Relaxed surfaces of SnAc3Se2 (P-3m1)

Miller indices refer to the conventional cell with roughly a = 4.6 Å, c = 11.2 Å. A slab's termination, or an adsorbate's site, needn't be the most stable one. Unless it was free, the lattice is the bulk crystal's, which may come from another functional.

A (01-12) slab (15 Ac, 10 Se and 5 Sn atoms), relaxed in r2SCAN+rVV10:
30
Lattice="4.6541 0 0 0 13.6405 0 0 0 28.9598" pbc="T T F"
Sn 0 13.602 7.774
Se 0 4.783 7.921
Ac 2.327 2.319 7.958
Se 0 9.027 8.102
Ac 2.327 6.897 8.25
Ac 2.327 11.35 8.15
Ac 0 0.092 11.18
Sn 2.327 2.393 11.158
Ac 0 4.698 11.229
Se 2.327 7.032 11.257
Ac 0 9.227 11.317
Se 2.327 11.402 11.298
Se 0 0.116 14.455
Ac 2.327 2.439 14.457
Sn 0 4.764 14.48
Ac 2.327 7.088 14.503
Se 0 9.412 14.505
Ac 2.327 11.584 14.48
Ac 0 0.301 17.643
Se 2.327 2.496 17.703
Ac 0 4.83 17.73
Se 2.327 11.766 17.662
Sn 2.327 7.134 17.802
Ac 0 9.436 17.78
Ac 2.327 2.63 20.71
Ac 2.327 11.819 20.809
Se 0 0.5 20.858
Se 0 4.745 21.039
Ac 2.327 7.209 21.001
Sn 0 9.566 21.186

A (01-13) slab (15 Ac, 10 Se and 5 Sn atoms), relaxed in r2SCAN+rVV10 with the first 11 atoms held:
30
Lattice="4.6541 0 0 -2.327 16.349 0 0 0 28.8399" pbc="T T F"
Se 0 14.786 12.09
Ac 2.327 12.646 12.446
Se 0 10.506 12.802
Ac 2.327 8.212 13.326
Sn 0 5.962 13.802
Ac 2.327 3.712 14.279
Se 0 1.418 14.803
Ac 0 15.627 15.159
Se 2.327 13.487 15.514
Ac 0 11.193 16.038
Sn 2.327 8.943 16.515
Ac 2.327 1.934 7.962
Sn 2.327 16.117 8.203
Ac 0 13.993 9.091
Se 2.327 11.773 9.335
Ac 0 9.75 9.907
Se 2.327 7.608 10.069
Ac 0 5.339 10.652
Sn 2.327 3.004 10.981
Ac 0 0.696 11.563
Ac 0 6.692 16.97
Se 2.327 4.35 17.467
Ac 0 2.147 17.906
Se 2.327 0.029 18.228
Ac 2.327 14.102 18.615
Sn 0 11.968 19.368
Ac 2.327 9.649 19.656
Se 0 7.298 20.196
Ac 2.327 5.104 20.413
Se 0 3.215 20.765

A (0001) slab (3 Ac, 2 Se and 1 Sn atoms), relaxed in r2SCAN+rVV10 with the first 2 atoms held:
6
Lattice="4.6541 0 0 -2.327 4.0306 0 0 0 24.8727" pbc="T T F"
Se 0 2.687 11.307
Ac 2.327 1.344 13.238
Se 2.327 1.344 8.049
Ac 0 0 9.348
Sn 0 0 15.202
Ac 0 2.687 16.997

A (01-11) slab (24 Ac, 16 Se and 8 Sn atoms), relaxed in r2SCAN+rVV10:
48
Lattice="4.6541 0 0 0 23.4374 0 0 0 30.9386" pbc="T T F"
Ac 0 5.049 8.303
Se 2.327 7.194 8.751
Se 0 19.263 8.832
Ac 2.327 21.219 9.109
Sn 0 0.169 9.438
Ac 0 9.387 9.392
Sn 2.327 11.663 9.625
Ac 2.327 2.279 10.429
Ac 0 13.874 10.394
Se 2.327 16.148 11.113
Se 0 4.513 11.243
Ac 0 18.206 11.584
Ac 2.327 6.549 11.86
Se 2.327 20.359 12.255
Se 0 8.637 12.453
Ac 0 22.701 12.784
Ac 2.327 10.892 12.929
Sn 2.327 1.441 13.53
Sn 0 13.108 13.54
Ac 2.327 15.308 14.218
Ac 0 3.648 14.284
Se 0 17.595 14.78
Se 2.327 5.855 15.016
Ac 2.327 19.675 15.41
Ac 0 7.922 15.528
Se 0 21.741 15.923
Se 2.327 10.001 16.158
Ac 2.327 0.511 16.654
Ac 0 12.288 16.72
Sn 0 2.718 17.409
Sn 2.327 14.488 17.399
Ac 0 16.704 18.01
Ac 2.327 4.895 18.155
Se 2.327 18.959 18.486
Se 0 7.237 18.684
Ac 0 21.047 19.079
Ac 2.327 9.39 19.355
Se 2.327 23.084 19.696
Se 0 11.449 19.826
Ac 0 1.88 20.51
Ac 2.327 13.722 20.544
Sn 0 15.933 21.314
Sn 2.327 3.99 21.5
Ac 2.327 18.209 21.547
Ac 0 6.377 21.83
Se 2.327 8.333 22.107
Se 0 20.402 22.187
Ac 2.327 22.547 22.636
